Relaxed crystal structures

ScCuH2 (P4/mmm), relaxed in r2SCAN:
{"group": "P4/mmm", "cell": {"a": 3.498, "c": 3.031}, "sites": [["Cu", "1a", 0, 0, 0], ["Sc", "1d", 0.5, 0.5, 0.5], ["H", "2f", 0, 0.5, 0]]}

CuAuBe2 (P4/mmm), relaxed in r2SCAN:
{"group": "P4/mmm", "cell": {"a": 2.841, "c": 5.55}, "sites": [["Cu", "1a", 0, 0, 0], ["Au", "1b", 0, 0, 0.5], ["Be", "2h", 0.5, 0.5, 0.217]]}

CuBe (Cmcm), relaxed in r2SCAN:
{"group": "Cmcm", "cell": {"a": 2.445, "b": 8.654, "c": 3.649}, "sites": [["Cu", "4c", 0, 0.1652, 0.25], ["Be", "4c", 0, 0.431, 0.25]]}

YCuH2 (P-6m2), relaxed in r2SCAN:
{"group": "P-6m2", "cell": {"a": 3.78, "c": 4.115}, "sites": [["Y", "1a", 0, 0, 0], ["Cu", "1d", "1/3", "2/3", 0.5], ["H", "1c", "1/3", "2/3", 0], ["H", "1e", "2/3", "1/3", 0]]}

LiCuBe2 (Fm-3m), relaxed in PBEsol:
{"group": "Fm-3m", "cell": {"a": 5.359}, "sites": [["Cu", "4a", 0, 0, 0], ["Li", "4b", 0.5, 0.5, 0.5], ["Be", "8c", 0.25, 0.25, 0.25]]}

Li2CuAl (Fm-3m), relaxed in r2SCAN:
{"group": "Fm-3m", "cell": {"a": 5.989}, "sites": [["Al", "4a", 0, 0, 0], ["Cu", "4b", 0.5, 0.5, 0.5], ["Li", "8c", 0.25, 0.25, 0.25]]}
